Relaxed structures from a DFT study of a Si dangling bond (backed by two Si and one O) near the interface of HfO2/SiO2 on Si(001)

They can include metastable forms and reference structures, such as a clean host or a free molecule. Learned potentials proposed many of the starting structures, and made any amorphous part.

A reaction's end (H6Hf33NO130Si122, net moment 1 μB), relaxed in r2SCAN:
292
Lattice="10.8885 0 0 0 10.8885 0 1.0762 -0.3654 37.9438" pbc="T T T"
O 2.875 2.712 0.129
O 8.34 8.095 0.187
Si 4.051 3.841 0.277
Si 9.479 9.255 0.255
Si 1.61 1.719 0.406
Si 2.022 7.033 0.365
Si 4.125 9.37 0.406
Si 7.219 6.957 0.487
Si 7.529 1.784 0.556
Si 9.202 3.562 0.594
Si 0.263 8.133 1.532
Si 2.846 0.035 1.599
Si 5.694 2.766 1.641
Si 8.503 0.005 1.704
Si 3.047 5.446 1.71
Si 5.654 8.18 1.735
Si 0.121 2.748 1.844
Si 8.328 5.368 1.785
Si 4.293 1.36 2.962
Si 9.807 6.776 2.986
Si 1.553 9.513 2.988
Si 7.057 9.555 3.039
Si 1.583 4.137 3.061
Si 6.948 4.085 3.148
Si 4.365 6.785 3.118
Si 9.806 1.276 3.184
Si 5.651 0.009 4.372
Si 2.95 2.716 4.367
Si 8.371 2.687 4.43
Si 0.236 5.47 4.428
Si 8.427 8.146 4.362
Si 2.935 8.17 4.376
Si 5.668 5.448 4.525
Si 0.279 10.816 4.486
Si 1.633 1.344 5.785
Si 7.003 1.343 5.772
Si 4.27 4.063 5.79
Si 9.759 4.069 5.764
Si 1.59 6.824 5.771
Si 7.084 6.813 5.799
Si 4.311 9.521 5.752
Si 9.758 9.477 5.79
Si 8.383 -0.024 7.108
Si 0.238 2.704 7.122
Si 5.655 2.711 7.123
Si 2.93 5.453 7.129
Si 5.688 8.171 7.129
Si 2.977 -0.018 7.159
Si 8.425 5.426 7.159
Si 0.229 8.132 7.159
Si 9.743 1.337 8.468
Si 4.34 1.356 8.51
Si 1.578 4.095 8.483
Si 7.02 4.06 8.48
Si 4.316 6.795 8.483
Si 9.774 6.787 8.544
Si 1.596 9.485 8.504
Si 7.051 9.524 8.502
Si 11.082 -0.056 9.82
Si 8.362 2.681 9.836
Si 2.974 2.76 9.816
Si 5.679 5.438 9.84
Si 5.718 0.006 9.863
Si 11.135 5.419 9.904
Si 2.975 8.133 9.888
Si 8.395 8.158 9.885
Si 1.583 1.349 11.053
Si 4.38 4.055 11.219
Si 9.677 4.071 11.179
Si 7.003 6.807 11.227
Si 4.367 9.535 11.198
Si 7.077 1.312 11.285
Si 1.638 6.753 11.268
Si 9.756 9.498 11.276
Si 2.979 0.082 12.415
Si 11.033 2.602 12.377
Si 5.732 2.704 12.633
Si 8.347 5.455 12.583
Si 11.154 8.125 12.609
Si 5.705 8.204 12.627
Si 8.376 -0.072 12.716
Si 3.226 5.26 12.904
Si 1.443 3.973 13.667
Si 1.664 9.613 13.764
Si 9.789 1.338 13.947
Si 4.283 1.36 13.917
H 4.111 4.386 13.882
Si 7.003 4.135 14.034
Si 9.716 6.823 13.951
Si 4.287 7.033 14.097
Si 7.005 9.494 14.176
Si 10.968 5.206 15.04
Si 2.583 2.523 15.066
Si 0.555 0.185 15.187
Si 8.744 3.01 15.205
Si 5.106 10.471 15.249
Si 5.849 5.806 15.331
Si 3.288 8.855 15.259
Si 8.234 7.853 15.49
O 1.617 1.335 15.656
O 9.873 4.117 15.698
O 7.098 6.737 15.839
N 1.268 5.99 15.982
H 2.143 5.516 16.154
O 2.99 3.364 16.408
O 8.193 2.215 16.527
H 5.41 0.026 16.64
O 11.174 10.25 16.589
O 5.076 5.421 16.722
H 1.082 6.659 16.71
O 2.526 8.739 16.743
O 8.915 8.134 16.971
Si 1.275 9.395 17.567
O 6.458 3.567 17.879
Si 7.844 2.739 18.017
Si 2.567 3.372 17.972
O 10.02 5.929 17.99
O 1.046 3.951 18.143
Si 5.292 4.659 18.123
Si 9.776 7.52 18.209
O 11.243 8.219 18.209
O 9.197 3.497 18.533
O 2.688 1.882 18.562
O 3.807 4.211 18.637
Si 10.481 4.511 18.666
O 1.901 10.273 18.768
O 7.421 1.528 18.978
O 5.925 5.582 19.297
Si 2.057 0.79 19.557
O 9.007 7.767 19.641
O 0.572 1.353 19.925
O 6.666 10.094 19.993
O 10.697 4.797 20.233
Si 7.528 0.572 20.262
O 9.131 0.3 20.429
Si 6.368 5.213 20.814
O 2.933 0.615 20.897
Si 10.381 1.077 21.069
O 7.813 4.562 21.096
Si 9.189 8.02 21.238
Hf 5.987 8.829 21.323
O 5.267 4.181 21.448
O 6.367 6.69 21.51
O 10.355 8.987 21.594
O 7.08 1.228 21.662
O 3.239 5.786 21.671
Hf 9.701 4.496 21.843
O 10.013 2.452 21.92
O 4.134 8.26 21.89
O 9.313 6.612 22.093
O 7.846 8.597 22.062
O 2.835 3.171 22.185
Si 3.873 4.394 22.205
O 1.535 7.725 22.159
O 11.026 0.312 22.347
Si 2.999 7.213 22.378
O 5.379 10.307 22.586
Hf 3.14 1.063 22.811
Hf 0.68 9.263 23.134
O 11.28 4.843 23.157
Hf 7.568 6.663 23.338
O 2.571 9.982 23.3
Hf 6.569 0.874 23.548
O 4.896 1.989 23.597
O 1.576 1.838 23.748
O 6.457 5.035 23.825
O 3.826 4.632 23.861
Hf 10.421 1.565 23.973
O 8.395 2.007 24.02
O 8.847 4.891 23.959
O 5.868 7.642 24.044
O 3.333 7.235 24.053
Hf 4.426 9.22 24.133
Hf 1.832 3.854 24.184
Hf 10.417 6.059 24.741
O 11.449 7.854 24.668
O 10.623 10.624 24.741
O 8.715 7.475 24.795
O 6.211 10.169 24.899
Hf 7.491 3.632 25.02
Hf 5.029 5.95 24.991
O 3.708 0.362 25.063
O 10.986 3.1 25.269
O 1.367 5.506 25.476
O 6.57 1.693 25.559
Hf 4.533 2.223 25.736
O 2.707 3.033 25.907
O 5.577 4.036 25.935
Hf 2.145 7.34 26.015
O 3.707 8.796 26.037
O 6.69 6.291 26.33
O 3.748 6.046 26.514
O 8.592 9.788 26.53
O 9.777 6.014 26.616
Hf 6.807 -0.228 26.765
Hf 8.286 7.605 26.791
Hf 10.511 10.438 26.796
O 1.445 0.794 26.852
O 7.986 3.776 26.912
O 1.27 9.139 26.875
Hf 3.01 10.494 26.913
O 9.914 1.471 27.037
Hf 0.929 2.733 27.165
O 4.683 0.903 27.36
O 6.485 8.831 27.562
Hf 6.499 4.931 27.898
O 9.962 7.962 28.028
O 1.936 6.923 28.077
O 7.259 1.148 28.199
O 10.379 3.931 28.208
O 2.231 3.809 28.324
Hf 8.867 2.512 28.383
O 4.896 3.677 28.453
Hf 3.367 5.49 28.497
O 8.011 6.188 28.555
Hf 9.943 5.871 28.757
O 5.213 6.402 28.852
O 2.762 9.738 28.872
O 10.611 10.351 28.878
Hf 0.823 8.528 28.982
Hf 5.59 1.893 29.21
O 0.917 1.883 29.35
O 7.29 3.485 29.409
Hf 5.757 8.341 29.394
O 5.402 10.497 29.665
O 3.72 1.52 29.901
O 11.06 6.949 30.117
Hf 2.35 2.984 30.203
O 9.271 1.895 30.276
O 2.901 5.125 30.384
O 7.372 8.212 30.373
Hf 3.599 10.375 30.526
Hf 10.892 0.505 30.588
O 9.529 4.678 30.745
O 4.396 8.482 30.892
O 0.911 9.374 30.889
O 5.844 2.512 31.241
Hf 7.921 3.256 31.399
O 1.936 0.868 31.607
O 1.048 3.7 31.655
Si 7.703 8.414 31.941
Si 10.569 4.514 31.962
O 3.496 3.391 32.073
O 7.065 4.939 32.078
Hf 11.157 7.878 32.142
O 9.165 7.854 32.204
O 9.873 0.103 32.277
O 2.387 7.222 32.26
O 7.453 9.963 32.309
Si 4.824 2.606 32.515
Hf 2.507 5.194 32.462
O 7.801 1.717 32.631
O 11.228 5.825 32.626
O 3.199 9.845 32.7
O 6.494 7.6 32.762
Si 8.4 0.255 32.92
O 4.251 1.122 32.882
O 4.717 5.953 32.946
Si 2.736 0.482 32.994
Hf 4.047 7.961 32.962
O 9.754 3.598 33.065
Si 6.367 5.947 33.096
O 5.437 3.317 33.848
O 11.191 8.724 33.933
O 1.916 0.782 34.316
O 2.431 5.201 34.422
O 8.257 0.068 34.543
O 7.179 5.841 34.508
Si 9.977 3.441 34.727
O 3.407 7.621 34.819
O 11.503 2.886 35.068
O 9.251 7.468 35.241
O 3.482 2.541 35.327
O 8.782 2.512 35.256
O 9.633 4.915 35.28
Si 1.95 1.959 35.442
Si 5.109 2.796 35.375
Si 2.436 6.454 35.442
Si 10.749 8.138 35.362
O 6.194 1.567 35.522
Si 8.479 6.061 35.471
Si 7.808 1.241 35.558
O 11.816 6.979 35.731
O 5.441 3.803 36.617
O 10.806 9.222 36.603
O 1.863 1.265 36.905
O 2.867 5.88 36.903
O 7.862 5.988 36.972
O 8.16 0.774 37.054
H 5.852 9.574 37.139
H 10.763 3.622 37.209
O 4.122 7.865 37.874

A reaction's end (H6Hf33NO130Si122, net moment 1 μB), relaxed in r2SCAN:
292
Lattice="10.8885 0 0 0 10.8885 0 1.0762 -0.3654 37.9438" pbc="T T T"
O 2.856 2.733 0.141
O 8.318 8.116 0.194
Si 4.037 3.857 0.282
Si 9.464 9.27 0.258
Si 1.594 1.737 0.414
Si 2.006 7.049 0.369
Si 4.104 9.39 0.415
Si 7.202 6.973 0.491
Si 7.514 1.8 0.562
Si 9.184 3.582 0.6
Si 0.244 8.148 1.538
Si 2.827 0.054 1.611
Si 5.677 2.781 1.649
Si 8.486 0.022 1.71
Si 3.031 5.465 1.716
Si 5.634 8.197 1.739
Si 8.309 5.387 1.794
Si 0.103 2.768 1.85
Si 4.272 1.381 2.974
Si 9.784 6.797 2.996
Si 1.529 9.533 2.996
Si 7.035 9.576 3.043
Si 1.561 4.162 3.068
Si 4.343 6.807 3.127
Si 9.784 1.298 3.191
Si 6.927 4.105 3.157
Si 5.629 0.029 4.383
Si 2.928 2.742 4.376
Si 8.348 2.707 4.44
Si 0.213 5.492 4.44
Si 2.911 8.192 4.386
Si 8.403 8.169 4.369
Si 5.644 5.469 4.534
Si 0.256 10.839 4.492
Si 1.605 1.375 5.789
Si 6.98 1.365 5.785
Si 4.248 4.084 5.804
Si 9.73 4.093 5.776
Si 1.566 6.849 5.784
Si 7.056 6.839 5.806
Si 4.283 9.545 5.765
Si 9.733 9.502 5.797
Si 8.359 -0.002 7.12
Si 0.21 2.73 7.135
Si 5.634 2.732 7.141
Si 2.906 5.475 7.139
Si 5.659 8.193 7.141
Si 2.949 0.021 7.162
Si 8.389 5.45 7.167
Si 11.09 8.162 7.167
Si 4.312 1.381 8.528
Si 9.712 1.365 8.483
Si 1.555 4.119 8.497
Si 6.991 4.087 8.506
Si 4.289 6.813 8.499
Si 9.74 6.808 8.541
Si 1.567 9.532 8.505
Si 7.024 9.545 8.513
Si 11.051 -0.018 9.837
Si 2.951 2.789 9.839
Si 5.69 0.025 9.877
Si 8.342 2.713 9.861
Si 5.637 5.449 9.875
Si 11.093 5.448 9.896
Si 2.947 8.185 9.867
Si 8.359 8.168 9.889
Si 1.563 1.385 11.078
Si 9.673 4.095 11.209
Si 1.582 6.824 11.232
Si 6.979 6.81 11.247
Si 4.351 9.539 11.213
Si 7.018 1.364 11.296
Si 4.3 4.111 11.288
Si 9.7 9.53 11.271
Si 2.968 0.097 12.414
Si 11.061 2.67 12.431
Si 2.953 5.523 12.634
Si 8.325 5.451 12.613
Si 11.109 8.178 12.593
Si 8.322 -0.046 12.692
Si 5.66 2.732 12.667
Si 5.675 8.184 12.655
Si 1.517 4.046 13.742
Si 1.667 9.62 13.754
Si 9.793 1.317 13.896
Si 4.266 1.328 13.954
Si 9.721 6.836 13.953
Si 6.984 4.101 14.066
Si 4.25 6.921 14.084
Si 6.996 9.494 14.174
Si 2.621 2.538 15.11
Si 10.872 5.16 15.072
Si 0.557 0.206 15.162
Si 8.7 2.9 15.178
Si 3.277 8.801 15.234
Si 5.094 10.422 15.259
Si 5.852 5.767 15.36
Si 8.237 7.867 15.483
O 1.57 1.398 15.633
O 9.767 4.068 15.652
O 7.066 6.773 15.786
O 3.053 3.417 16.394
O 8.263 2.057 16.513
O 11.161 10.251 16.544
H 5.368 -0.041 16.662
O 2.48 8.68 16.703
O 5.137 5.444 16.8
H 1.628 5.893 16.998
O 8.914 8.127 16.967
H 3.25 6.031 17.249
Si 1.274 9.426 17.537
N 2.388 5.66 17.641
O 6.439 3.417 17.666
Si 2.534 3.644 17.936
O 10.073 5.937 17.939
Si 7.823 2.641 17.958
O 0.844 3.782 18.03
Si 5.385 4.54 18.13
Si 9.803 7.522 18.194
O 11.243 8.28 18.238
O 2.6 2.081 18.529
O 9.054 3.543 18.507
H 2.204 6.164 18.506
Si 10.395 4.47 18.617
O 1.96 10.383 18.638
O 3.965 4.088 18.728
O 7.408 1.478 18.973
O 6.158 5.39 19.274
Si 2.052 0.912 19.453
O 9.036 7.726 19.635
O 11.417 1.323 19.875
O 6.674 10.054 20.008
O 10.665 4.767 20.179
Si 7.521 0.541 20.271
O 9.118 0.276 20.464
O 2.918 0.687 20.812
Si 6.431 5.141 20.845
Si 10.394 1.049 21.06
O 7.851 4.506 21.237
Si 9.223 7.992 21.23
Hf 6.008 8.788 21.343
O 5.287 4.153 21.461
O 6.39 6.647 21.475
O 7.057 1.225 21.65
O 3.256 5.775 21.648
O 10.38 8.975 21.582
O 4.14 8.237 21.829
O 10.05 2.429 21.923
Hf 9.765 4.474 21.85
O 9.365 6.59 22.093
O 1.552 7.705 22.146
O 7.879 8.552 22.059
O 2.837 3.176 22.175
Si 3.888 4.386 22.195
O 11.066 0.295 22.332
Si 3.021 7.203 22.363
O 5.393 10.284 22.585
Hf 3.144 1.06 22.727
Hf 0.707 9.251 23.12
O 11.325 4.841 23.156
Hf 7.603 6.631 23.317
O 2.604 9.981 23.26
Hf 6.576 0.859 23.538
O 4.889 1.957 23.582
O 1.609 1.82 23.737
O 6.483 5.02 23.832
O 3.844 4.629 23.851
Hf 10.45 1.548 23.962
O 8.417 1.978 24.014
O 8.884 4.869 23.971
O 3.357 7.237 24.036
O 5.888 7.631 23.999
Hf 4.437 9.225 24.145
Hf 1.862 3.833 24.186
Hf 10.442 6.05 24.741
O 11.476 7.845 24.661
O 10.655 10.608 24.734
O 8.728 7.454 24.786
O 6.233 10.153 24.896
Hf 7.514 3.612 25.012
Hf 5.053 5.947 24.983
O 3.732 0.321 25.085
O 11.012 3.078 25.261
O 6.58 1.682 25.544
O 1.386 5.491 25.481
Hf 4.544 2.202 25.718
O 2.725 3.021 25.91
O 5.593 4.021 25.932
Hf 2.164 7.326 26.018
O 3.727 8.773 26.045
O 6.695 6.296 26.328
O 3.767 6.032 26.506
O 8.615 9.778 26.521
O 9.799 6.013 26.615
Hf 6.834 -0.234 26.759
Hf 8.305 7.596 26.784
Hf 10.534 10.431 26.792
O 1.466 0.784 26.86
O 8.001 3.769 26.906
O 1.29 9.129 26.877
Hf 3.03 10.48 26.921
O 9.931 1.463 27.036
Hf 0.944 2.724 27.165
O 4.696 0.91 27.365
O 6.504 8.834 27.565
Hf 6.51 4.926 27.888
O 9.976 7.956 28.029
O 1.951 6.913 28.076
O 7.271 1.145 28.192
O 10.392 3.925 28.205
O 2.243 3.801 28.325
Hf 8.88 2.506 28.38
O 4.907 3.686 28.461
Hf 3.385 5.48 28.496
O 8.025 6.181 28.547
Hf 9.957 5.866 28.755
O 5.227 6.403 28.849
O 2.777 9.725 28.883
O 10.626 10.345 28.875
Hf 0.837 8.521 28.984
Hf 5.599 1.891 29.203
O 0.925 1.878 29.352
O 7.301 3.48 29.404
Hf 5.768 8.34 29.393
O 5.415 10.499 29.667
O 3.73 1.519 29.902
O 11.072 6.944 30.119
Hf 2.357 2.981 30.206
O 9.278 1.89 30.275
O 2.908 5.123 30.384
O 7.382 8.209 30.375
Hf 3.614 10.376 30.531
Hf 10.899 0.499 30.588
O 9.537 4.674 30.744
O 4.414 8.484 30.9
O 0.913 9.371 30.892
O 5.85 2.513 31.241
Hf 7.926 3.254 31.395
O 1.942 0.867 31.608
O 1.055 3.699 31.657
Si 7.71 8.412 31.944
Si 10.576 4.514 31.963
O 3.501 3.39 32.075
O 7.071 4.937 32.08
Hf 11.162 7.877 32.144
O 9.171 7.85 32.207
O 9.88 0.103 32.28
O 2.395 7.223 32.261
O 7.461 9.96 32.314
Si 4.83 2.606 32.515
Hf 2.514 5.195 32.462
O 7.807 1.717 32.63
O 11.234 5.824 32.628
O 3.205 9.845 32.705
O 6.501 7.598 32.764
Si 8.406 0.256 32.923
O 4.256 1.123 32.884
O 4.722 5.952 32.948
Si 2.741 0.483 32.997
Hf 4.055 7.962 32.963
O 9.758 3.601 33.068
Si 6.373 5.945 33.096
O 5.438 3.32 33.851
O 11.191 8.727 33.935
O 1.919 0.785 34.318
O 2.434 5.207 34.424
O 8.258 0.074 34.547
O 7.18 5.839 34.512
Si 9.977 3.446 34.729
O 3.411 7.625 34.821
O 11.502 2.89 35.073
O 9.251 7.472 35.246
O 3.481 2.544 35.332
O 8.781 2.519 35.258
O 9.633 4.92 35.285
Si 1.949 1.963 35.444
Si 5.108 2.802 35.378
Si 2.437 6.46 35.443
Si 10.748 8.143 35.365
O 6.193 1.574 35.526
Si 8.479 6.065 35.475
Si 7.806 1.248 35.559
O 11.817 6.987 35.734
O 5.435 3.808 36.622
O 10.8 9.227 36.606
O 1.856 1.274 36.91
O 2.864 5.891 36.908
O 7.858 5.997 36.976
O 8.154 0.786 37.059
H 5.83 9.597 37.149
H 10.747 3.642 37.216
O 4.098 7.89 37.882

A reaction's end (H6Hf33NO130Si122, net moment 1 μB), relaxed in r2SCAN:
292
Lattice="10.8885 0 0 0 10.8885 0 1.0762 -0.3654 37.9438" pbc="T T T"
O 2.867 2.726 0.125
O 8.331 8.107 0.181
Si 4.046 3.852 0.275
Si 9.472 9.265 0.252
Si 1.604 1.73 0.405
Si 2.017 7.043 0.363
Si 4.116 9.38 0.393
Si 7.212 6.967 0.484
Si 7.523 1.792 0.553
Si 9.194 3.571 0.584
Si 0.256 8.142 1.523
Si 2.839 0.043 1.59
Si 5.688 2.775 1.635
Si 8.495 0.016 1.7
Si 3.041 5.459 1.706
Si 5.643 8.192 1.724
Si 0.112 2.76 1.837
Si 8.321 5.376 1.775
Si 4.284 1.369 2.952
Si 9.801 6.783 2.971
Si 1.544 9.524 2.978
Si 7.045 9.567 3.027
Si 6.942 4.096 3.14
Si 1.574 4.151 3.052
Si 4.357 6.799 3.112
Si 9.797 1.289 3.178
Si 8.419 8.153 4.336
Si 5.64 0.02 4.363
Si 2.941 2.728 4.351
Si 8.361 2.698 4.424
Si 0.226 5.481 4.418
Si 2.924 8.182 4.368
Si 5.66 5.459 4.514
Si 0.27 10.827 4.472
Si 4.298 9.535 5.744
Si 1.622 1.362 5.766
Si 6.99 1.354 5.762
Si 4.262 4.07 5.776
Si 9.749 4.083 5.756
Si 1.578 6.835 5.761
Si 7.08 6.826 5.777
Si 9.744 9.483 5.764
Si 2.963 0.01 7.143
Si 8.37 -0.023 7.083
Si 0.229 2.715 7.109
Si 5.645 2.721 7.118
Si 8.408 5.44 7.144
Si 2.921 5.46 7.109
Si 0.211 8.148 7.137
Si 5.686 8.182 7.105
Si 9.73 1.334 8.437
Si 4.323 6.795 8.448
Si 4.327 1.371 8.51
Si 1.577 4.101 8.47
Si 7.013 4.07 8.474
Si 9.755 6.8 8.52
Si 1.578 9.512 8.47
Si 7.037 9.538 8.486
Si 11.06 -0.042 9.799
Si 8.358 2.673 9.808
Si 2.968 2.775 9.827
Si 5.661 5.438 9.833
Si 2.988 8.17 9.802
Si 5.703 0.015 9.857
Si 11.115 5.432 9.858
Si 8.373 8.171 9.864
Si 1.563 1.357 11.042
Si 9.681 4.065 11.139
Si 1.644 6.803 11.157
Si 6.972 6.824 11.204
Si 4.351 9.532 11.18
Si 7.041 1.344 11.278
Si 4.345 4.1 11.258
Si 9.709 9.532 11.257
Si 2.959 0.078 12.396
Si 11.053 2.632 12.382
Si 8.31 5.414 12.498
Si 11.179 8.166 12.481
Si 2.995 5.506 12.592
Si 5.657 8.187 12.625
Si 8.334 -0.045 12.712
Si 5.699 2.722 12.653
Si 1.561 3.982 13.632
Si 9.935 6.593 13.647
Si 1.659 9.593 13.745
Si 4.269 1.326 13.919
Si 9.792 1.34 13.919
Si 7.043 4.115 14.03
Si 4.258 6.927 14.063
Si 6.897 9.545 14.157
H 9.339 7.817 14.802
Si 2.62 2.513 15.049
Si 11.046 5.144 15.004
Si 0.551 0.192 15.148
Si 8.784 3.002 15.199
Si 3.251 8.776 15.242
Si 5.025 10.433 15.248
Si 5.907 5.79 15.29
O 1.584 1.374 15.614
O 9.923 4.105 15.681
O 7.182 6.754 15.675
Si 8.085 8.099 15.674
N 1.249 6.029 15.971
H 2.137 5.606 16.198
O 3.002 3.373 16.39
O 8.219 2.227 16.527
H 5.339 -0.014 16.639
O 11.154 10.276 16.559
O 5.189 5.467 16.726
H 0.983 6.687 16.684
O 2.468 8.714 16.726
O 8.7 8.184 17.193
Si 1.239 9.415 17.547
O 6.474 3.553 17.903
Si 7.873 2.74 18.021
Si 2.582 3.407 17.956
O 10.004 5.97 18.01
O 1.064 4.005 18.139
Si 5.336 4.677 18.122
O 11.166 8.28 18.207
Si 9.72 7.546 18.293
O 9.218 3.52 18.527
O 2.692 1.921 18.561
O 3.831 4.252 18.598
Si 10.49 4.546 18.669
O 1.894 10.305 18.726
O 7.477 1.517 18.978
O 5.961 5.59 19.309
Si 2.061 0.811 19.538
O 9.006 7.741 19.749
O 0.577 1.371 19.916
O 6.703 10.087 20.011
O 10.701 4.819 20.24
Si 7.556 0.572 20.275
O 9.155 0.297 20.467
Si 6.39 5.216 20.829
O 2.94 0.62 20.875
Si 10.41 1.086 21.081
O 7.834 4.565 21.114
Si 9.195 8.023 21.33
Hf 6.007 8.825 21.34
O 5.277 4.189 21.45
O 6.392 6.689 21.532
O 7.086 1.239 21.661
O 3.242 5.788 21.679
O 10.347 9.011 21.663
O 10.035 2.459 21.933
Hf 9.72 4.501 21.858
O 4.153 8.253 21.893
O 7.846 8.597 22.134
O 2.846 3.171 22.174
Si 3.88 4.396 22.205
O 9.339 6.614 22.173
O 1.549 7.742 22.162
O 11.086 0.331 22.35
Si 3.01 7.218 22.386
O 5.395 10.303 22.592
Hf 3.148 1.068 22.793
O 11.294 4.843 23.17
Hf 0.708 9.277 23.163
O 2.603 9.99 23.3
Hf 7.568 6.655 23.381
Hf 6.581 0.872 23.55
O 4.9 1.978 23.596
O 1.605 1.845 23.765
O 6.46 5.02 23.839
O 3.834 4.626 23.863
Hf 10.442 1.571 23.982
O 8.412 1.996 24.028
O 8.855 4.88 23.987
O 3.339 7.236 24.061
O 5.869 7.633 24.072
Hf 1.847 3.858 24.2
Hf 4.439 9.223 24.151
O 11.464 7.858 24.68
O 10.643 10.628 24.748
Hf 10.424 6.064 24.75
O 8.724 7.476 24.822
O 6.226 10.167 24.904
Hf 7.5 3.622 25.033
Hf 5.031 5.939 25.007
O 3.722 0.354 25.083
O 11 3.097 25.279
O 1.374 5.507 25.487
O 6.577 1.69 25.56
Hf 4.538 2.214 25.739
O 2.719 3.038 25.923
O 5.582 4.028 25.951
Hf 2.154 7.339 26.03
O 3.715 8.793 26.051
O 6.699 6.285 26.338
O 3.753 6.041 26.525
O 8.605 9.79 26.54
O 9.793 6.015 26.628
Hf 6.821 -0.228 26.771
Hf 8.295 7.604 26.812
Hf 10.522 10.44 26.807
O 1.457 0.794 26.863
O 7.994 3.772 26.924
O 1.279 9.139 26.887
Hf 3.02 10.492 26.928
O 9.923 1.471 27.044
Hf 0.939 2.733 27.178
O 4.691 0.91 27.372
O 6.494 8.833 27.569
Hf 6.507 4.929 27.909
O 9.968 7.962 28.044
O 1.947 6.924 28.089
O 7.267 1.148 28.204
O 10.388 3.928 28.217
O 2.237 3.81 28.336
Hf 8.876 2.509 28.393
O 4.901 3.686 28.473
Hf 3.377 5.488 28.511
O 8.02 6.186 28.565
Hf 9.953 5.867 28.768
O 5.222 6.405 28.859
O 2.769 9.738 28.886
O 10.618 10.352 28.885
Hf 0.831 8.526 28.994
Hf 5.596 1.895 29.216
O 0.923 1.882 29.356
O 7.297 3.482 29.416
Hf 5.761 8.344 29.401
O 5.411 10.499 29.672
O 3.726 1.521 29.907
O 11.071 6.945 30.126
Hf 2.355 2.982 30.213
O 9.277 1.895 30.286
O 2.906 5.125 30.395
O 7.377 8.211 30.376
Hf 3.609 10.379 30.537
Hf 10.897 0.503 30.598
O 9.533 4.679 30.748
O 4.402 8.484 30.9
O 0.91 9.373 30.898
O 5.847 2.513 31.246
Hf 7.924 3.255 31.408
O 1.94 0.868 31.612
O 1.049 3.699 31.661
Si 7.705 8.411 31.945
Si 10.571 4.514 31.966
O 3.496 3.388 32.081
O 7.064 4.94 32.077
Hf 11.159 7.876 32.149
O 9.166 7.85 32.208
O 9.875 0.102 32.284
O 2.389 7.221 32.266
O 7.456 9.96 32.311
Si 4.826 2.605 32.52
Hf 2.508 5.193 32.47
O 7.8 1.714 32.634
O 11.229 5.823 32.634
O 3.201 9.844 32.707
O 6.495 7.599 32.763
Si 8.401 0.253 32.925
O 4.254 1.119 32.883
Si 2.739 0.482 33
O 4.717 5.952 32.95
Hf 4.049 7.96 32.968
O 9.749 3.599 33.065
Si 6.367 5.946 33.097
O 5.439 3.319 33.85
O 11.191 8.728 33.935
O 1.915 0.782 34.318
O 2.43 5.202 34.428
O 8.253 0.066 34.546
O 7.179 5.839 34.508
Si 9.972 3.442 34.728
O 3.406 7.621 34.822
O 11.499 2.888 35.063
O 9.25 7.47 35.238
O 3.479 2.544 35.324
O 8.777 2.513 35.255
O 9.63 4.917 35.279
Si 1.948 1.963 35.442
Si 5.107 2.799 35.377
Si 2.433 6.456 35.447
Si 10.747 8.142 35.364
O 6.189 1.569 35.523
Si 8.478 6.063 35.471
Si 7.802 1.242 35.559
O 11.814 6.984 35.732
O 5.438 3.81 36.614
O 10.802 9.229 36.6
O 1.858 1.272 36.904
O 2.862 5.881 36.905
O 7.857 5.995 36.969
O 8.154 0.775 37.054
H 5.841 9.584 37.125
H 10.757 3.628 37.199
O 4.112 7.876 37.862
